Relaxed structures from a DFT study of BCl3 adsorbed on hydroxylated rutile SnO2(110), with 4.7 terminal OH and 4.7 bridging OH per nm²

They can include metastable forms and reference structures, such as a clean host or a free molecule. Learned potentials proposed many of the starting structures, and made any amorphous part.

A slab (BCl3H24O108Sn48), relaxed in r2SCAN+rVV10 with the first 90 atoms held:
184
Lattice="11.7086 0 0 4.0184 10.9974 0 0 0 36" pbc="T T F"
H 0.828 0.143 5.003
H 3.453 1.976 5.006
H 6.062 3.806 5
H 8.692 5.643 5.003
H 11.317 7.475 5.007
H 13.927 9.304 5.001
O 2.922 1.295 5.444
O 5.537 3.125 5.444
O 8.164 4.962 5.444
O 10.786 6.794 5.445
O 13.402 8.622 5.445
O 4.319 10.459 5.444
H 6.565 1.755 5.693
H 9.187 3.588 5.692
H 11.807 5.422 5.694
H 2.718 7.256 5.695
H 5.341 9.089 5.694
H 7.963 10.921 5.693
O 7.095 1.01 6.107
O 9.716 2.843 6.107
O 12.337 4.676 6.109
O 3.249 6.51 6.108
O 5.871 8.343 6.108
O 8.492 10.176 6.108
O 9.669 0.12 7.24
O 12.29 1.953 7.241
O 3.202 3.786 7.242
O 5.824 5.619 7.24
O 8.445 7.452 7.241
O 11.066 9.284 7.242
Sn 2.659 1.777 7.392
Sn 5.279 3.61 7.392
Sn 7.901 5.443 7.391
Sn 10.522 7.275 7.392
Sn 13.143 9.109 7.392
Sn 4.056 10.942 7.392
Sn 8.5 1.793 7.465
Sn 11.122 3.626 7.466
Sn 2.034 5.459 7.466
Sn 4.655 7.292 7.465
Sn 7.277 9.125 7.465
Sn 9.898 10.958 7.466
O 4.719 1.633 7.638
O 7.339 3.466 7.635
O 9.961 5.299 7.638
O 12.582 7.132 7.638
O 3.494 8.965 7.635
O 6.116 10.798 7.637
O 7.262 0.776 8.745
O 9.883 2.609 8.745
O 12.504 4.442 8.746
O 3.417 6.274 8.745
O 6.038 8.107 8.745
O 8.659 9.94 8.746
O 11.658 0.071 9.449
O 2.571 1.904 9.449
O 5.192 3.738 9.449
O 7.813 5.571 9.449
O 10.434 7.403 9.45
O 13.056 9.236 9.45
Sn 1.314 0.911 10.747
O 5.114 1.058 10.712
Sn 3.936 2.744 10.747
O 7.735 2.891 10.712
Sn 6.556 4.577 10.747
O 10.356 4.724 10.713
Sn 9.178 6.41 10.747
O 12.977 6.557 10.713
Sn 11.799 8.243 10.747
O 3.89 8.39 10.713
Sn 14.42 10.076 10.748
O 6.511 10.223 10.714
Sn 7.173 0.904 10.802
Sn 9.794 2.737 10.802
Sn 12.415 4.57 10.802
Sn 3.328 6.403 10.802
Sn 5.949 8.236 10.802
Sn 8.57 10.069 10.803
O 9.226 0.759 10.857
O 11.847 2.592 10.857
O 2.76 4.425 10.857
O 5.381 6.258 10.858
O 8.002 8.091 10.858
O 10.623 9.924 10.857
O 2.657 1.782 12.054
O 5.278 3.615 12.054
O 7.899 5.448 12.054
O 10.52 7.28 12.055
O 13.141 9.114 12.055
O 4.054 10.947 12.054
O 7.124 0.971 12.842
O 9.755 2.807 12.848
O 12.369 4.631 12.848
O 3.285 6.469 12.845
O 5.904 8.3 12.848
O 8.521 10.134 12.847
O 9.642 0.164 14.038
O 11.039 9.33 14.047
Sn 5.846 0.009 14.145
Sn 11.695 0.014 14.095
Sn 8.471 1.844 14.133
Sn 2.614 1.851 14.106
O 12.265 1.995 14.067
Sn 5.235 3.68 14.117
O 3.188 3.828 14.066
Sn 7.849 5.511 14.109
Sn 13.711 5.511 14.15
O 5.797 5.656 14.066
Sn 10.473 7.346 14.093
O 8.416 7.491 14.063
Sn 13.097 9.18 14.095
O 4.675 1.697 14.186
O 7.288 3.525 14.188
Sn 11.087 3.676 14.169
O 9.907 5.359 14.181
O 12.532 7.196 14.174
Sn 4.624 7.344 14.159
O 3.446 9.027 14.169
Sn 7.242 9.176 14.155
O 6.064 10.863 14.19
O 7.198 0.887 15.44
O 12.46 4.516 15.443
O 3.371 6.344 15.444
O 8.591 10.049 15.449
O 9.793 2.691 15.459
O 5.989 8.193 15.454
O 11.604 0.121 16.146
O 10.391 7.459 16.136
O 13.02 9.308 16.138
O 2.574 1.947 16.165
O 5.191 3.758 16.21
O 7.767 5.584 16.177
O 10.303 4.774 17.231
O 12.932 6.609 17.219
O 3.85 8.453 17.226
O 6.488 10.286 17.318
Sn 1.279 0.942 17.403
O 5.091 1.129 17.386
Sn 9.161 6.448 17.417
Sn 11.78 8.274 17.41
Sn 14.389 10.106 17.441
Sn 7.141 0.93 17.478
Sn 3.908 2.8 17.482
Sn 9.767 2.8 17.522
O 7.672 2.91 17.488
Sn 6.523 4.624 17.505
Sn 12.371 4.635 17.503
Sn 3.276 6.484 17.502
Sn 5.904 8.3 17.519
O 10.609 9.944 17.52
Sn 8.531 10.121 17.505
O 11.84 2.621 17.554
O 2.743 4.481 17.649
O 5.352 6.3 17.636
O 7.982 8.116 17.623
O 9.198 0.792 17.671
O 2.586 1.826 18.757
O 7.93 5.469 18.806
O 10.562 7.237 18.771
O 13.148 9.081 18.771
O 4.088 10.902 18.782
O 5.27 3.63 18.877
H 11.098 6.486 19.184
H 13.68 8.314 19.19
H 4.616 10.155 19.204
H 8.389 4.788 19.347
O 12.071 5.115 19.432
O 2.95 7.1 19.399
H 3.016 1.351 19.491
O 9.798 3.299 19.465
O 5.63 8.779 19.453
O 8.553 10.473 19.489
O 6.88 0.698 19.586
H 6.002 0.226 19.744
H 11.472 4.448 19.811
H 5.132 8.079 19.9
H 2.676 6.387 19.991
H 8.197 9.743 20.011
H 6.905 1.526 20.131
H 9.489 2.608 20.06
B 5.303 3.728 20.327
Cl 4.914 5.412 20.949
Cl 7.081 3.341 20.964
Cl 4.214 2.463 21.14

A slab (BCl3H24O108Sn48), relaxed in r2SCAN+rVV10 with the first 90 atoms held:
184
Lattice="11.7086 0 0 4.0184 10.9974 0 0 0 36" pbc="T T F"
H 0.828 0.143 5.003
H 3.453 1.976 5.006
H 6.062 3.806 5
H 8.692 5.643 5.003
H 11.317 7.475 5.007
H 13.927 9.304 5.001
O 2.922 1.295 5.444
O 5.537 3.125 5.444
O 8.164 4.962 5.444
O 10.786 6.794 5.445
O 13.402 8.622 5.445
O 4.319 10.459 5.444
H 6.565 1.755 5.693
H 9.187 3.588 5.692
H 11.807 5.422 5.694
H 2.718 7.256 5.695
H 5.341 9.089 5.694
H 7.963 10.921 5.693
O 7.095 1.01 6.107
O 9.716 2.843 6.107
O 12.337 4.676 6.109
O 3.249 6.51 6.108
O 5.871 8.343 6.108
O 8.492 10.176 6.108
O 9.669 0.12 7.24
O 12.29 1.953 7.241
O 3.202 3.786 7.242
O 5.824 5.619 7.24
O 8.445 7.452 7.241
O 11.066 9.284 7.242
Sn 2.659 1.777 7.392
Sn 5.279 3.61 7.392
Sn 7.901 5.443 7.391
Sn 10.522 7.275 7.392
Sn 13.143 9.109 7.392
Sn 4.056 10.942 7.392
Sn 8.5 1.793 7.465
Sn 11.122 3.626 7.466
Sn 2.034 5.459 7.466
Sn 4.655 7.292 7.465
Sn 7.277 9.125 7.465
Sn 9.898 10.958 7.466
O 4.719 1.633 7.638
O 7.339 3.466 7.635
O 9.961 5.299 7.638
O 12.582 7.132 7.638
O 3.494 8.965 7.635
O 6.116 10.798 7.637
O 7.262 0.776 8.745
O 9.883 2.609 8.745
O 12.504 4.442 8.746
O 3.417 6.274 8.745
O 6.038 8.107 8.745
O 8.659 9.94 8.746
O 11.658 0.071 9.449
O 2.571 1.904 9.449
O 5.192 3.738 9.449
O 7.813 5.571 9.449
O 10.434 7.403 9.45
O 13.056 9.236 9.45
Sn 1.314 0.911 10.747
O 5.114 1.058 10.712
Sn 3.936 2.744 10.747
O 7.735 2.891 10.712
Sn 6.556 4.577 10.747
O 10.356 4.724 10.713
Sn 9.178 6.41 10.747
O 12.977 6.557 10.713
Sn 11.799 8.243 10.747
O 3.89 8.39 10.713
Sn 14.42 10.076 10.748
O 6.511 10.223 10.714
Sn 7.173 0.904 10.802
Sn 9.794 2.737 10.802
Sn 12.415 4.57 10.802
Sn 3.328 6.403 10.802
Sn 5.949 8.236 10.802
Sn 8.57 10.069 10.803
O 9.226 0.759 10.857
O 11.847 2.592 10.857
O 2.76 4.425 10.857
O 5.381 6.258 10.858
O 8.002 8.091 10.858
O 10.623 9.924 10.857
O 2.657 1.782 12.054
O 5.278 3.615 12.054
O 7.899 5.448 12.054
O 10.52 7.28 12.055
O 13.141 9.114 12.055
O 4.054 10.947 12.054
O 7.125 0.971 12.842
O 9.754 2.808 12.848
O 12.368 4.631 12.848
O 3.284 6.469 12.846
O 5.903 8.3 12.848
O 8.52 10.134 12.846
O 9.641 0.164 14.037
O 11.039 9.33 14.046
Sn 5.846 0.009 14.143
Sn 11.695 0.015 14.095
Sn 8.471 1.844 14.134
Sn 2.614 1.852 14.105
O 12.265 1.995 14.066
Sn 5.234 3.68 14.118
O 3.187 3.828 14.064
Sn 7.849 5.511 14.109
O 5.797 5.655 14.065
Sn 10.473 7.346 14.093
O 8.416 7.491 14.062
Sn 13.096 9.18 14.095
O 4.675 1.697 14.185
O 7.288 3.525 14.19
Sn 11.087 3.676 14.17
O 9.907 5.359 14.182
Sn 13.711 5.511 14.15
O 12.531 7.196 14.174
Sn 4.623 7.343 14.159
O 3.446 9.027 14.171
Sn 7.241 9.176 14.154
O 6.064 10.863 14.19
O 7.199 0.885 15.44
O 12.46 4.516 15.444
O 3.37 6.342 15.445
O 8.592 10.048 15.447
O 9.795 2.689 15.461
O 5.989 8.191 15.453
O 11.6 0.124 16.145
O 10.391 7.461 16.136
O 13.016 9.311 16.139
O 2.573 1.951 16.164
O 5.188 3.759 16.211
O 7.766 5.585 16.176
O 10.302 4.774 17.23
O 12.931 6.609 17.218
O 3.849 8.452 17.227
O 6.484 10.284 17.306
Sn 1.28 0.943 17.401
O 5.092 1.131 17.38
Sn 9.16 6.448 17.417
Sn 11.779 8.274 17.412
Sn 14.389 10.106 17.442
Sn 7.14 0.931 17.478
Sn 3.908 2.8 17.486
Sn 9.768 2.8 17.524
O 7.673 2.91 17.486
Sn 6.523 4.624 17.503
Sn 12.37 4.637 17.504
Sn 3.276 6.483 17.504
Sn 5.903 8.3 17.517
O 10.605 9.944 17.531
Sn 8.529 10.122 17.501
O 11.842 2.622 17.56
O 5.351 6.301 17.634
O 7.983 8.118 17.624
O 9.196 0.792 17.675
O 2.74 4.478 17.656
O 2.599 1.799 18.763
O 7.928 5.472 18.804
O 10.562 7.236 18.771
O 13.148 9.081 18.772
O 4.088 10.902 18.78
O 5.272 3.634 18.876
H 11.098 6.484 19.184
H 13.678 8.314 19.192
H 4.616 10.157 19.203
H 3.059 1.251 19.428
H 8.382 4.793 19.352
O 12.067 5.119 19.433
O 2.947 7.1 19.399
O 9.8 3.297 19.466
O 5.639 8.786 19.451
O 8.513 10.503 19.482
O 6.872 0.708 19.588
H 5.991 0.25 19.748
H 11.471 4.45 19.812
H 5.157 8.082 19.909
H 2.681 6.387 19.994
H 8.142 9.781 20.005
H 6.905 1.538 20.132
H 9.495 2.605 20.061
B 5.306 3.744 20.328
Cl 4.948 5.444 20.932
Cl 7.083 3.342 20.965
Cl 4.198 2.511 21.146

A slab (BCl3H24O108Sn48), relaxed in r2SCAN+rVV10 with the first 90 atoms held:
184
Lattice="11.7086 0 0 4.0184 10.9974 0 0 0 36" pbc="T T F"
H 0.828 0.143 5.003
H 3.453 1.976 5.006
H 6.062 3.806 5
H 8.692 5.643 5.003
H 11.317 7.475 5.007
H 13.927 9.304 5.001
O 2.922 1.295 5.444
O 5.537 3.125 5.444
O 8.164 4.962 5.444
O 10.786 6.794 5.445
O 13.402 8.622 5.445
O 4.319 10.459 5.444
H 6.565 1.755 5.693
H 9.187 3.588 5.692
H 11.807 5.422 5.694
H 2.718 7.256 5.695
H 5.341 9.089 5.694
H 7.963 10.921 5.693
O 7.095 1.01 6.107
O 9.716 2.843 6.107
O 12.337 4.676 6.109
O 3.249 6.51 6.108
O 5.871 8.343 6.108
O 8.492 10.176 6.108
O 9.669 0.12 7.24
O 12.29 1.953 7.241
O 3.202 3.786 7.242
O 5.824 5.619 7.24
O 8.445 7.452 7.241
O 11.066 9.284 7.242
Sn 2.659 1.777 7.392
Sn 5.279 3.61 7.392
Sn 7.901 5.443 7.391
Sn 10.522 7.275 7.392
Sn 13.143 9.109 7.392
Sn 4.056 10.942 7.392
Sn 8.5 1.793 7.465
Sn 11.122 3.626 7.466
Sn 2.034 5.459 7.466
Sn 4.655 7.292 7.465
Sn 7.277 9.125 7.465
Sn 9.898 10.958 7.466
O 4.719 1.633 7.638
O 7.339 3.466 7.635
O 9.961 5.299 7.638
O 12.582 7.132 7.638
O 3.494 8.965 7.635
O 6.116 10.798 7.637
O 7.262 0.776 8.745
O 9.883 2.609 8.745
O 12.504 4.442 8.746
O 3.417 6.274 8.745
O 6.038 8.107 8.745
O 8.659 9.94 8.746
O 11.658 0.071 9.449
O 2.571 1.904 9.449
O 5.192 3.738 9.449
O 7.813 5.571 9.449
O 10.434 7.403 9.45
O 13.056 9.236 9.45
Sn 1.314 0.911 10.747
O 5.114 1.058 10.712
Sn 3.936 2.744 10.747
O 7.735 2.891 10.712
Sn 6.556 4.577 10.747
O 10.356 4.724 10.713
Sn 9.178 6.41 10.747
O 12.977 6.557 10.713
Sn 11.799 8.243 10.747
O 3.89 8.39 10.713
Sn 14.42 10.076 10.748
O 6.511 10.223 10.714
Sn 7.173 0.904 10.802
Sn 9.794 2.737 10.802
Sn 12.415 4.57 10.802
Sn 3.328 6.403 10.802
Sn 5.949 8.236 10.802
Sn 8.57 10.069 10.803
O 9.226 0.759 10.857
O 11.847 2.592 10.857
O 2.76 4.425 10.857
O 5.381 6.258 10.858
O 8.002 8.091 10.858
O 10.623 9.924 10.857
O 2.657 1.782 12.054
O 5.278 3.615 12.054
O 7.899 5.448 12.054
O 10.52 7.28 12.055
O 13.141 9.114 12.055
O 4.054 10.947 12.054
O 7.122 0.976 12.847
O 9.745 2.81 12.847
O 12.365 4.641 12.849
O 3.278 6.474 12.848
O 5.899 8.307 12.848
O 8.519 10.141 12.848
O 9.641 0.165 14.043
O 12.263 1.998 14.044
O 3.176 3.83 14.045
O 5.796 5.663 14.046
O 8.418 7.496 14.044
O 11.039 9.329 14.042
Sn 11.695 0.02 14.1
Sn 2.607 1.853 14.101
Sn 5.228 3.685 14.101
Sn 7.849 5.519 14.1
Sn 10.471 7.351 14.1
Sn 13.092 9.184 14.101
Sn 5.844 0.012 14.153
O 4.667 1.699 14.191
Sn 8.467 1.846 14.15
O 7.287 3.531 14.191
Sn 11.088 3.68 14.157
O 9.909 5.364 14.19
Sn 13.708 5.511 14.154
O 12.53 7.197 14.191
Sn 4.62 7.345 14.156
O 3.442 9.03 14.188
Sn 7.242 9.177 14.155
O 6.064 10.863 14.191
O 7.211 0.85 15.448
O 9.831 2.682 15.45
O 12.455 4.518 15.456
O 3.364 6.346 15.452
O 5.989 8.18 15.453
O 8.607 10.015 15.452
O 11.607 0.148 16.155
O 2.518 1.982 16.158
O 5.139 3.811 16.161
O 7.76 5.646 16.155
O 10.386 7.478 16.157
O 13.002 9.309 16.156
O 3.84 8.455 17.242
O 5.062 1.121 17.262
O 7.684 2.953 17.265
O 10.302 4.785 17.253
O 12.928 6.618 17.279
O 6.461 10.285 17.268
Sn 1.28 0.96 17.437
Sn 3.901 2.793 17.439
Sn 6.525 4.626 17.436
Sn 9.146 6.46 17.434
Sn 11.766 8.292 17.44
Sn 14.388 10.124 17.433
Sn 7.125 0.972 17.5
Sn 9.743 2.81 17.506
Sn 12.364 4.642 17.516
Sn 3.278 6.48 17.508
Sn 5.898 8.307 17.51
Sn 8.52 10.142 17.51
O 9.201 0.802 17.658
O 11.82 2.632 17.658
O 2.737 4.472 17.68
O 5.354 6.295 17.66
O 7.976 8.133 17.664
O 10.596 9.964 17.658
O 2.686 1.743 18.795
O 5.32 3.558 18.805
O 7.93 5.411 18.792
O 10.55 7.239 18.794
O 13.169 9.082 18.792
O 4.085 10.904 18.793
H 3.217 1.001 19.213
H 5.864 2.796 19.186
H 8.459 4.667 19.21
H 11.078 6.487 19.206
H 13.704 8.338 19.209
H 4.616 10.156 19.203
O 6.861 1.457 19.446
O 3.056 7.034 19.443
O 9.492 3.3 19.456
O 12.055 5.098 19.461
O 5.618 8.778 19.457
O 8.271 10.632 19.459
H 6.314 0.788 19.884
H 8.976 2.619 19.91
H 11.474 4.429 19.855
H 5.041 8.111 19.861
H 7.758 9.949 19.915
H 2.676 6.327 19.983
Cl 3.013 4.256 21.309
Cl 5.653 5.734 21.439
B 4.73 4.27 21.615
Cl 5.512 2.815 22.167
